Relaxed structures from a DFT study of AsH3 adsorbed on bare Ru(0001)

They can include metastable forms and reference structures, such as a clean host or a free molecule. Learned potentials proposed many of the starting structures, and made any amorphous part.

A slab (AsH3Ru64), relaxed in r2SCAN+rVV10 with the first 32 atoms held:
68
Lattice="10.788 0 0 -5.394 9.3427 0 0 0 23" pbc="T T F"
Ru 0 1.557 5
Ru 2.697 1.557 5
Ru 5.394 1.557 5
Ru 8.091 1.557 5
Ru -1.349 3.893 5
Ru 1.349 3.893 5
Ru 4.045 3.893 5
Ru 6.743 3.893 5
Ru -2.697 6.229 5
Ru 0 6.229 5
Ru 2.697 6.229 5
Ru 5.394 6.229 5
Ru -4.045 8.564 5
Ru -1.349 8.564 5
Ru 1.349 8.564 5
Ru 4.045 8.564 5
Ru 1.349 0.779 7.126
Ru 4.045 0.779 7.126
Ru 6.743 0.779 7.126
Ru 9.44 0.779 7.126
Ru 0 3.114 7.126
Ru 2.697 3.114 7.126
Ru 5.394 3.114 7.126
Ru 8.091 3.114 7.126
Ru -1.349 5.45 7.126
Ru 1.349 5.45 7.126
Ru 4.045 5.45 7.126
Ru 6.743 5.45 7.126
Ru -2.697 7.786 7.126
Ru 0 7.786 7.126
Ru 2.697 7.786 7.126
Ru 5.394 7.786 7.126
Ru 0.005 1.555 9.239
Ru 2.71 1.555 9.24
Ru 1.357 3.886 9.239
Ru 6.752 3.888 9.246
Ru 0.011 6.224 9.247
Ru 2.704 6.225 9.246
Ru -4.037 8.555 9.24
Ru -1.341 8.561 9.241
Ru 1.358 8.557 9.247
Ru 4.057 8.56 9.239
Ru 5.402 1.551 9.252
Ru 8.1 1.55 9.253
Ru -1.338 3.889 9.253
Ru 4.054 3.887 9.253
Ru -2.688 6.225 9.253
Ru 5.403 6.224 9.252
Ru 4.074 0.781 11.292
Ru 6.746 0.77 11.297
Ru 9.422 0.781 11.292
Ru -0.01 3.129 11.292
Ru 2.719 3.131 11.293
Ru 5.395 3.108 11.299
Ru 8.101 3.109 11.298
Ru 1.353 5.44 11.297
Ru -1.339 5.45 11.297
Ru 4.046 5.451 11.296
Ru 6.748 5.453 11.299
Ru -2.685 7.76 11.292
Ru -0.001 7.786 11.297
Ru 2.708 7.787 11.297
Ru 5.39 7.758 11.293
Ru 1.353 0.776 11.36
As 1.356 0.777 13.78
H 2.434 0.031 14.528
H 0.171 0.22 14.531
H 1.466 2.085 14.526

A slab (AsH3Ru64), relaxed in r2SCAN+rVV10 with the first 32 atoms held:
68
Lattice="10.788 0 0 -5.394 9.3427 0 0 0 23" pbc="T T F"
Ru 0 1.557 5
Ru 2.697 1.557 5
Ru 5.394 1.557 5
Ru 8.091 1.557 5
Ru -1.349 3.893 5
Ru 1.349 3.893 5
Ru 4.045 3.893 5
Ru 6.743 3.893 5
Ru -2.697 6.229 5
Ru 0 6.229 5
Ru 2.697 6.229 5
Ru 5.394 6.229 5
Ru -4.045 8.564 5
Ru -1.349 8.564 5
Ru 1.349 8.564 5
Ru 4.045 8.564 5
Ru 1.349 0.779 7.126
Ru 4.045 0.779 7.126
Ru 6.743 0.779 7.126
Ru 9.44 0.779 7.126
Ru 0 3.114 7.126
Ru 2.697 3.114 7.126
Ru 5.394 3.114 7.126
Ru 8.091 3.114 7.126
Ru -1.349 5.45 7.126
Ru 1.349 5.45 7.126
Ru 4.045 5.45 7.126
Ru 6.743 5.45 7.126
Ru -2.697 7.786 7.126
Ru 0 7.786 7.126
Ru 2.697 7.786 7.126
Ru 5.394 7.786 7.126
Ru 0.009 1.553 9.225
Ru 5.403 1.557 9.235
Ru 1.355 3.889 9.247
Ru 6.742 3.893 9.248
Ru -2.692 6.221 9.234
Ru 0.009 6.218 9.244
Ru 2.707 6.224 9.236
Ru -1.346 8.563 9.242
Ru 1.362 8.562 9.243
Ru 4.052 8.561 9.247
Ru 2.704 1.554 9.253
Ru 8.105 1.551 9.253
Ru -1.336 3.885 9.252
Ru 4.063 3.892 9.251
Ru 5.404 6.215 9.251
Ru -4.038 8.561 9.253
Ru 4.068 0.778 11.306
Ru 6.732 0.781 11.307
Ru 2.736 3.133 11.293
Ru 5.399 3.099 11.288
Ru 8.063 3.132 11.294
Ru -1.355 5.46 11.306
Ru 1.365 5.462 11.307
Ru 4.043 5.453 11.286
Ru 6.758 5.453 11.288
Ru 5.397 7.743 11.293
Ru -2.685 7.765 11.306
Ru 0.005 7.784 11.283
Ru 2.697 7.767 11.308
Ru 1.405 0.747 11.372
Ru 9.392 0.742 11.375
Ru 0.009 3.176 11.374
H -0.004 4.674 12.417
H -2.695 9.339 12.412
H 2.69 9.338 12.416
As 0.008 1.557 13.178

A slab (AsH3Ru64), relaxed in rev-vdW-DF2 with the first 32 atoms held:
68
Lattice="10.8452 0 0 -5.4226 9.3922 0 0 0 23.1219" pbc="T T F"
Ru 0 1.565 5.027
Ru 2.711 1.565 5.027
Ru 5.423 1.565 5.027
Ru 8.134 1.565 5.027
Ru -1.356 3.914 5.027
Ru 1.356 3.914 5.027
Ru 4.066 3.914 5.027
Ru 6.779 3.914 5.027
Ru -2.711 6.262 5.027
Ru 0 6.262 5.027
Ru 2.711 6.262 5.027
Ru 5.423 6.262 5.027
Ru -4.066 8.609 5.027
Ru -1.356 8.609 5.027
Ru 1.356 8.609 5.027
Ru 4.066 8.609 5.027
Ru 1.356 0.783 7.164
Ru 4.066 0.783 7.164
Ru 6.779 0.783 7.164
Ru 9.49 0.783 7.164
Ru 0 3.131 7.164
Ru 2.711 3.131 7.164
Ru 5.423 3.131 7.164
Ru 8.134 3.131 7.164
Ru -1.356 5.479 7.164
Ru 1.356 5.479 7.164
Ru 4.066 5.479 7.164
Ru 6.779 5.479 7.164
Ru -2.711 7.827 7.164
Ru 0 7.827 7.164
Ru 2.711 7.827 7.164
Ru 5.423 7.827 7.164
Ru 0.001 1.565 9.288
Ru 2.723 1.564 9.289
Ru 5.428 1.56 9.299
Ru 8.142 1.56 9.3
Ru -1.347 3.91 9.3
Ru 1.363 3.907 9.287
Ru 4.073 3.909 9.3
Ru 6.786 3.909 9.293
Ru -2.704 6.26 9.299
Ru 0.009 6.258 9.295
Ru 2.716 6.259 9.293
Ru 5.43 6.259 9.3
Ru -4.06 8.601 9.289
Ru -1.351 8.607 9.289
Ru 1.363 8.604 9.295
Ru 4.076 8.607 9.287
Ru 1.359 0.781 11.416
Ru 4.094 0.785 11.354
Ru 6.781 0.775 11.358
Ru 9.471 0.784 11.354
Ru -0.01 3.147 11.353
Ru 2.73 3.148 11.355
Ru 5.423 3.127 11.36
Ru 8.141 3.127 11.359
Ru -1.348 5.481 11.358
Ru 1.358 5.47 11.358
Ru 4.066 5.48 11.357
Ru 6.782 5.481 11.36
Ru -2.7 7.803 11.354
Ru -0.002 7.828 11.358
Ru 2.721 7.829 11.358
Ru 5.417 7.802 11.354
As 1.361 0.777 13.861
H 0.238 0.079 14.619
H 2.528 0.151 14.618
H 1.32 2.098 14.621

A slab (AsH3Ru64), relaxed in vdW-DF2 with the first 32 atoms held:
68
Lattice="11.1785 0 0 -5.5893 9.6809 0 0 0 23.8326" pbc="T T F"
Ru 0 1.613 5.181
Ru 2.795 1.613 5.181
Ru 5.589 1.613 5.181
Ru 8.384 1.613 5.181
Ru -1.398 4.034 5.181
Ru 1.398 4.034 5.181
Ru 4.191 4.034 5.181
Ru 6.987 4.034 5.181
Ru -2.795 6.455 5.181
Ru 0 6.455 5.181
Ru 2.795 6.455 5.181
Ru 5.589 6.455 5.181
Ru -4.191 8.874 5.181
Ru -1.398 8.874 5.181
Ru 1.398 8.874 5.181
Ru 4.191 8.874 5.181
Ru 1.398 0.807 7.384
Ru 4.191 0.807 7.384
Ru 6.987 0.807 7.384
Ru 9.782 0.807 7.384
Ru 0 3.227 7.384
Ru 2.795 3.227 7.384
Ru 5.589 3.227 7.384
Ru 8.384 3.227 7.384
Ru -1.398 5.647 7.384
Ru 1.398 5.647 7.384
Ru 4.191 5.647 7.384
Ru 6.987 5.647 7.384
Ru -2.795 8.068 7.384
Ru 0 8.068 7.384
Ru 2.795 8.068 7.384
Ru 5.589 8.068 7.384
Ru 0.005 1.611 9.579
Ru 2.802 1.611 9.579
Ru 5.594 1.609 9.584
Ru 8.391 1.609 9.585
Ru -1.389 4.03 9.585
Ru 1.404 4.027 9.572
Ru 4.198 4.03 9.584
Ru 6.993 4.03 9.578
Ru -2.788 6.452 9.584
Ru 0.008 6.451 9.579
Ru 2.799 6.452 9.578
Ru 5.596 6.451 9.584
Ru -4.186 8.87 9.579
Ru -1.394 8.872 9.573
Ru 1.404 8.869 9.579
Ru 4.201 8.872 9.572
Ru 4.222 0.808 11.697
Ru 6.989 0.799 11.704
Ru 9.758 0.808 11.697
Ru -0.013 3.247 11.697
Ru 2.816 3.249 11.699
Ru 5.589 3.224 11.705
Ru 8.391 3.223 11.704
Ru -1.389 5.65 11.704
Ru 1.399 5.637 11.704
Ru 4.19 5.648 11.703
Ru 6.99 5.65 11.705
Ru -2.781 8.041 11.698
Ru 5.581 8.039 11.699
Ru -0.004 8.07 11.704
Ru 2.805 8.071 11.704
Ru 1.4 0.805 11.795
As 1.402 0.812 14.348
H 0.271 0.135 15.123
H 2.557 0.174 15.121
H 1.38 2.134 15.116

A slab (AsH3Ru64), relaxed in RPBE with the first 32 atoms held:
68
Lattice="10.939 0 0 -5.4695 9.4735 0 0 0 23.322" pbc="T T F"
Ru 0 1.579 5.07
Ru 2.735 1.579 5.07
Ru 5.47 1.579 5.07
Ru 8.204 1.579 5.07
Ru -1.368 3.947 5.07
Ru 1.368 3.947 5.07
Ru 4.102 3.947 5.07
Ru 6.837 3.947 5.07
Ru -2.735 6.316 5.07
Ru 0 6.316 5.07
Ru 2.735 6.316 5.07
Ru 5.469 6.316 5.07
Ru -4.102 8.684 5.07
Ru -1.368 8.684 5.07
Ru 1.368 8.684 5.07
Ru 4.102 8.684 5.07
Ru 1.368 0.79 7.226
Ru 4.102 0.79 7.226
Ru 6.837 0.79 7.226
Ru 9.572 0.79 7.226
Ru 0 3.158 7.226
Ru 2.735 3.158 7.226
Ru 5.469 3.158 7.226
Ru 8.204 3.158 7.226
Ru -1.368 5.526 7.226
Ru 1.368 5.526 7.226
Ru 4.102 5.526 7.226
Ru 6.837 5.526 7.226
Ru -2.735 7.895 7.226
Ru 0 7.895 7.226
Ru 2.735 7.895 7.226
Ru 5.47 7.895 7.226
Ru 0.005 1.577 9.372
Ru 2.745 1.576 9.372
Ru 5.476 1.574 9.381
Ru 8.212 1.573 9.382
Ru -1.358 3.944 9.381
Ru 1.375 3.94 9.369
Ru 4.109 3.943 9.381
Ru 6.845 3.943 9.374
Ru -2.727 6.313 9.381
Ru 0.009 6.312 9.375
Ru 2.74 6.313 9.374
Ru 5.477 6.312 9.381
Ru -4.095 8.677 9.372
Ru -1.362 8.681 9.37
Ru 1.375 8.678 9.375
Ru 4.112 8.681 9.369
Ru 4.13 0.791 11.447
Ru 9.552 0.79 11.447
Ru -0.01 3.175 11.447
Ru 2.755 3.176 11.448
Ru 4.101 5.527 11.45
Ru -2.722 7.87 11.447
Ru 5.463 7.868 11.448
Ru 1.371 0.787 11.538
Ru 6.839 0.782 11.451
Ru 5.471 3.154 11.453
Ru 8.211 3.154 11.452
Ru -1.359 5.528 11.451
Ru 1.37 5.518 11.451
Ru 6.841 5.528 11.453
Ru -0.002 7.896 11.45
Ru 2.744 7.897 11.451
As 1.372 0.786 14.01
H 2.495 0.1 14.783
H 0.217 0.157 14.783
H 1.405 2.102 14.784

A slab (Ru64), relaxed in rev-vdW-DF2 with the first 32 atoms held:
64
Lattice="10.8452 0 0 -5.4226 9.3922 0 0 0 23.1219" pbc="T T F"
Ru 0 1.565 5.027
Ru 2.711 1.565 5.027
Ru 5.423 1.565 5.027
Ru 8.134 1.565 5.027
Ru -1.356 3.914 5.027
Ru 1.356 3.914 5.027
Ru 4.066 3.914 5.027
Ru 6.779 3.914 5.027
Ru -2.711 6.262 5.027
Ru 0 6.262 5.027
Ru 2.711 6.262 5.027
Ru 5.423 6.262 5.027
Ru -4.066 8.609 5.027
Ru -1.356 8.609 5.027
Ru 1.356 8.609 5.027
Ru 4.066 8.609 5.027
Ru 1.356 0.783 7.164
Ru 4.066 0.783 7.164
Ru 6.779 0.783 7.164
Ru 9.49 0.783 7.164
Ru 0 3.131 7.164
Ru 2.711 3.131 7.164
Ru 5.423 3.131 7.164
Ru 8.134 3.131 7.164
Ru -1.356 5.479 7.164
Ru 1.356 5.479 7.164
Ru 4.066 5.479 7.164
Ru 6.779 5.479 7.164
Ru -2.711 7.827 7.164
Ru 0 7.827 7.164
Ru 2.711 7.827 7.164
Ru 5.423 7.827 7.164
Ru 0.006 1.562 9.295
Ru 2.717 1.562 9.295
Ru 5.428 1.562 9.295
Ru 8.139 1.562 9.295
Ru -1.35 3.91 9.295
Ru 1.361 3.91 9.295
Ru 4.073 3.91 9.295
Ru 6.784 3.91 9.295
Ru -2.706 6.258 9.295
Ru 0.006 6.258 9.294
Ru 2.717 6.258 9.295
Ru 5.428 6.258 9.295
Ru -4.061 8.607 9.295
Ru -1.35 8.607 9.295
Ru 1.361 8.607 9.295
Ru 4.073 8.607 9.295
Ru 1.358 0.782 11.359
Ru 4.069 0.781 11.358
Ru 6.78 0.781 11.358
Ru 9.491 0.782 11.358
Ru 0.002 3.13 11.358
Ru 2.713 3.13 11.358
Ru 5.425 3.13 11.358
Ru 8.136 3.13 11.358
Ru -1.354 5.477 11.358
Ru 1.357 5.478 11.358
Ru 4.069 5.478 11.358
Ru 6.78 5.478 11.358
Ru -2.709 7.826 11.358
Ru 0.003 7.826 11.358
Ru 2.713 7.826 11.358
Ru 5.425 7.826 11.358

A slab (Ru64), relaxed in vdW-DF2 with the first 32 atoms held:
64
Lattice="11.1785 0 0 -5.5893 9.6809 0 0 0 23.8326" pbc="T T F"
Ru 0 1.613 5.181
Ru 2.795 1.613 5.181
Ru 5.589 1.613 5.181
Ru 8.384 1.613 5.181
Ru -1.398 4.034 5.181
Ru 1.398 4.034 5.181
Ru 4.191 4.034 5.181
Ru 6.987 4.034 5.181
Ru -2.795 6.455 5.181
Ru 0 6.455 5.181
Ru 2.795 6.455 5.181
Ru 5.589 6.455 5.181
Ru -4.191 8.874 5.181
Ru -1.398 8.874 5.181
Ru 1.398 8.874 5.181
Ru 4.191 8.874 5.181
Ru 1.398 0.807 7.384
Ru 4.191 0.807 7.384
Ru 6.987 0.807 7.384
Ru 9.782 0.807 7.384
Ru 0 3.227 7.384
Ru 2.795 3.227 7.384
Ru 5.589 3.227 7.384
Ru 8.384 3.227 7.384
Ru -1.398 5.647 7.384
Ru 1.398 5.647 7.384
Ru 4.191 5.647 7.384
Ru 6.987 5.647 7.384
Ru -2.795 8.068 7.384
Ru 0 8.068 7.384
Ru 2.795 8.068 7.384
Ru 5.589 8.068 7.384
Ru 0.01 1.608 9.582
Ru 2.804 1.608 9.582
Ru 5.599 1.608 9.582
Ru 8.393 1.608 9.582
Ru -1.388 4.029 9.582
Ru 1.407 4.028 9.582
Ru 4.201 4.028 9.582
Ru 6.996 4.028 9.582
Ru -2.785 6.449 9.582
Ru 0.009 6.449 9.582
Ru 2.804 6.449 9.582
Ru 5.599 6.449 9.582
Ru -4.182 8.869 9.582
Ru -1.388 8.869 9.582
Ru 1.407 8.869 9.582
Ru 4.201 8.869 9.582
Ru 1.402 0.804 11.706
Ru 4.196 0.804 11.706
Ru 6.991 0.804 11.706
Ru 9.785 0.804 11.706
Ru 0.004 3.225 11.706
Ru 2.799 3.225 11.706
Ru 5.594 3.225 11.706
Ru 8.389 3.225 11.706
Ru -1.393 5.644 11.706
Ru 1.401 5.644 11.706
Ru 4.196 5.645 11.706
Ru 6.991 5.645 11.706
Ru -2.79 8.065 11.706
Ru 0.005 8.066 11.706
Ru 2.799 8.065 11.706
Ru 5.594 8.065 11.706

A slab (Ru64), relaxed in RPBE with the first 32 atoms held:
64
Lattice="10.939 0 0 -5.4695 9.4735 0 0 0 23.322" pbc="T T F"
Ru 0 1.579 5.07
Ru 2.735 1.579 5.07
Ru 5.47 1.579 5.07
Ru 8.204 1.579 5.07
Ru -1.368 3.947 5.07
Ru 1.368 3.947 5.07
Ru 4.102 3.947 5.07
Ru 6.837 3.947 5.07
Ru -2.735 6.316 5.07
Ru 0 6.316 5.07
Ru 2.735 6.316 5.07
Ru 5.469 6.316 5.07
Ru -4.102 8.684 5.07
Ru -1.368 8.684 5.07
Ru 1.368 8.684 5.07
Ru 4.102 8.684 5.07
Ru 1.368 0.79 7.226
Ru 4.102 0.79 7.226
Ru 6.837 0.79 7.226
Ru 9.572 0.79 7.226
Ru 0 3.158 7.226
Ru 2.735 3.158 7.226
Ru 5.469 3.158 7.226
Ru 8.204 3.158 7.226
Ru -1.368 5.526 7.226
Ru 1.368 5.526 7.226
Ru 4.102 5.526 7.226
Ru 6.837 5.526 7.226
Ru -2.735 7.895 7.226
Ru 0 7.895 7.226
Ru 2.735 7.895 7.226
Ru 5.47 7.895 7.226
Ru 0.006 1.575 9.375
Ru 2.741 1.576 9.376
Ru 5.475 1.575 9.375
Ru 8.21 1.576 9.375
Ru -1.361 3.944 9.375
Ru 1.374 3.944 9.375
Ru 4.108 3.944 9.375
Ru 6.843 3.944 9.375
Ru -2.729 6.312 9.375
Ru 0.006 6.312 9.375
Ru 2.741 6.312 9.375
Ru 5.476 6.312 9.375
Ru -4.096 8.681 9.375
Ru -1.361 8.681 9.375
Ru 1.373 8.681 9.375
Ru 4.108 8.681 9.375
Ru 1.37 0.788 11.451
Ru 4.104 0.788 11.451
Ru 6.839 0.788 11.451
Ru 9.574 0.788 11.451
Ru 0.002 3.157 11.451
Ru 2.737 3.157 11.451
Ru 5.472 3.157 11.451
Ru 8.207 3.157 11.451
Ru -1.365 5.525 11.451
Ru 1.369 5.525 11.451
Ru 4.105 5.525 11.451
Ru 6.839 5.525 11.451
Ru -2.732 7.894 11.451
Ru 0.003 7.894 11.451
Ru 2.737 7.893 11.451
Ru 5.472 7.893 11.451

A slab (AsH3Ru64), relaxed in rev-vdW-DF2 with the first 32 atoms held:
68
Lattice="10.8452 0 0 -5.4226 9.3922 0 0 0 23.1219" pbc="T T F"
Ru 0 1.565 5.027
Ru 2.711 1.565 5.027
Ru 5.423 1.565 5.027
Ru 8.134 1.565 5.027
Ru -1.356 3.914 5.027
Ru 1.356 3.914 5.027
Ru 4.066 3.914 5.027
Ru 6.779 3.914 5.027
Ru -2.711 6.262 5.027
Ru 0 6.262 5.027
Ru 2.711 6.262 5.027
Ru 5.423 6.262 5.027
Ru -4.066 8.609 5.027
Ru -1.356 8.609 5.027
Ru 1.356 8.609 5.027
Ru 4.066 8.609 5.027
Ru 1.356 0.783 7.164
Ru 4.066 0.783 7.164
Ru 6.779 0.783 7.164
Ru 9.49 0.783 7.164
Ru 0 3.131 7.164
Ru 2.711 3.131 7.164
Ru 5.423 3.131 7.164
Ru 8.134 3.131 7.164
Ru -1.356 5.479 7.164
Ru 1.356 5.479 7.164
Ru 4.066 5.479 7.164
Ru 6.779 5.479 7.164
Ru -2.711 7.827 7.164
Ru 0 7.827 7.164
Ru 2.711 7.827 7.164
Ru 5.423 7.827 7.164
Ru 0.007 1.561 9.275
Ru 2.718 1.563 9.3
Ru 5.431 1.565 9.283
Ru 8.145 1.561 9.298
Ru -1.346 3.907 9.298
Ru 1.362 3.91 9.294
Ru 4.081 3.912 9.297
Ru 6.778 3.914 9.293
Ru 5.431 6.25 9.297
Ru -2.707 6.255 9.283
Ru 0.008 6.253 9.29
Ru 2.72 6.257 9.284
Ru -4.061 8.606 9.299
Ru -1.353 8.608 9.289
Ru 1.367 8.608 9.29
Ru 4.073 8.606 9.294
Ru 5.427 3.116 11.348
Ru 4.062 5.482 11.346
Ru 6.793 5.483 11.348
Ru 0.004 7.825 11.345
Ru 1.406 0.754 11.428
Ru 4.09 0.783 11.365
Ru 6.766 0.785 11.366
Ru 9.447 0.751 11.43
Ru 8.105 3.148 11.355
Ru 0.007 3.184 11.43
Ru 2.749 3.15 11.355
Ru -1.364 5.489 11.366
Ru 1.372 5.491 11.367
Ru -2.7 7.807 11.365
Ru 2.709 7.807 11.367
Ru 5.425 7.785 11.354
H 0 4.703 12.477
H -2.706 9.39 12.473
H 2.705 9.39 12.477
As 0.006 1.562 13.259

A slab (AsH3Ru64), relaxed in vdW-DF2 with the first 32 atoms held:
68
Lattice="11.1785 0 0 -5.5893 9.6809 0 0 0 23.8326" pbc="T T F"
Ru 0 1.613 5.181
Ru 2.795 1.613 5.181
Ru 5.589 1.613 5.181
Ru 8.384 1.613 5.181
Ru -1.398 4.034 5.181
Ru 1.398 4.034 5.181
Ru 4.191 4.034 5.181
Ru 6.987 4.034 5.181
Ru -2.795 6.455 5.181
Ru 0 6.455 5.181
Ru 2.795 6.455 5.181
Ru 5.589 6.455 5.181
Ru -4.191 8.874 5.181
Ru -1.398 8.874 5.181
Ru 1.398 8.874 5.181
Ru 4.191 8.874 5.181
Ru 1.398 0.807 7.384
Ru 4.191 0.807 7.384
Ru 6.987 0.807 7.384
Ru 9.782 0.807 7.384
Ru 0 3.227 7.384
Ru 2.795 3.227 7.384
Ru 5.589 3.227 7.384
Ru 8.384 3.227 7.384
Ru -1.398 5.647 7.384
Ru 1.398 5.647 7.384
Ru 4.191 5.647 7.384
Ru 6.987 5.647 7.384
Ru -2.795 8.068 7.384
Ru 0 8.068 7.384
Ru 2.795 8.068 7.384
Ru 5.589 8.068 7.384
Ru 0.007 1.609 9.56
Ru 2.799 1.61 9.588
Ru 5.598 1.614 9.567
Ru 8.397 1.607 9.586
Ru -1.385 4.026 9.586
Ru 1.4 4.03 9.581
Ru 4.207 4.033 9.582
Ru 6.984 4.035 9.577
Ru -2.791 6.447 9.567
Ru 0.007 6.446 9.577
Ru 2.803 6.449 9.568
Ru 5.598 6.441 9.582
Ru -4.187 8.872 9.588
Ru -1.395 8.873 9.575
Ru 1.408 8.872 9.577
Ru 4.197 8.874 9.581
Ru 4.219 0.811 11.715
Ru 6.97 0.814 11.717
Ru 5.594 3.205 11.693
Ru 8.345 3.25 11.698
Ru 2.841 3.252 11.699
Ru -1.412 5.658 11.717
Ru 1.421 5.66 11.717
Ru 4.181 5.654 11.691
Ru 7.008 5.654 11.693
Ru -2.784 8.042 11.714
Ru 2.796 8.041 11.717
Ru 5.591 8.015 11.699
Ru 0.002 8.066 11.691
Ru 1.452 0.776 11.794
Ru 9.735 0.772 11.795
Ru 0.007 3.285 11.795
H -0.003 4.86 12.808
H -2.779 9.672 12.806
H 2.776 9.674 12.808
As 0.006 1.61 13.655

A slab (AsH3Ru64), relaxed in RPBE with the first 32 atoms held:
68
Lattice="10.939 0 0 -5.4695 9.4735 0 0 0 23.322" pbc="T T F"
Ru 0 1.579 5.07
Ru 2.735 1.579 5.07
Ru 5.47 1.579 5.07
Ru 8.204 1.579 5.07
Ru -1.368 3.947 5.07
Ru 1.368 3.947 5.07
Ru 4.102 3.947 5.07
Ru 6.837 3.947 5.07
Ru -2.735 6.316 5.07
Ru 0 6.316 5.07
Ru 2.735 6.316 5.07
Ru 5.469 6.316 5.07
Ru -4.102 8.684 5.07
Ru -1.368 8.684 5.07
Ru 1.368 8.684 5.07
Ru 4.102 8.684 5.07
Ru 1.368 0.79 7.226
Ru 4.102 0.79 7.226
Ru 6.837 0.79 7.226
Ru 9.572 0.79 7.226
Ru 0 3.158 7.226
Ru 2.735 3.158 7.226
Ru 5.469 3.158 7.226
Ru 8.204 3.158 7.226
Ru -1.368 5.526 7.226
Ru 1.368 5.526 7.226
Ru 4.102 5.526 7.226
Ru 6.837 5.526 7.226
Ru -2.735 7.895 7.226
Ru 0 7.895 7.226
Ru 2.735 7.895 7.226
Ru 5.47 7.895 7.226
Ru 0.008 1.575 9.352
Ru 2.74 1.576 9.383
Ru 5.478 1.579 9.364
Ru 8.216 1.574 9.381
Ru -1.357 3.94 9.381
Ru 1.373 3.943 9.376
Ru 4.118 3.946 9.38
Ru 6.836 3.948 9.376
Ru -2.731 6.308 9.364
Ru 0.008 6.306 9.371
Ru 2.744 6.311 9.365
Ru 5.478 6.303 9.38
Ru -4.097 8.681 9.382
Ru -1.365 8.683 9.37
Ru 1.379 8.682 9.372
Ru 4.109 8.681 9.376
Ru 5.474 3.143 11.443
Ru 2.774 3.178 11.45
Ru 4.098 5.529 11.441
Ru 6.851 5.53 11.443
Ru 0.004 7.892 11.439
Ru 5.472 7.85 11.45
Ru 1.424 0.757 11.533
Ru 4.122 0.789 11.46
Ru 6.827 0.79 11.461
Ru 9.523 0.754 11.534
Ru 0.007 3.219 11.534
Ru 8.173 3.176 11.45
Ru -1.373 5.535 11.461
Ru 1.382 5.537 11.462
Ru -2.724 7.878 11.46
Ru 2.733 7.877 11.463
H 8.2 -0.001 12.567
H -0.001 4.741 12.567
H -2.732 9.472 12.564
As 0.005 1.576 13.364
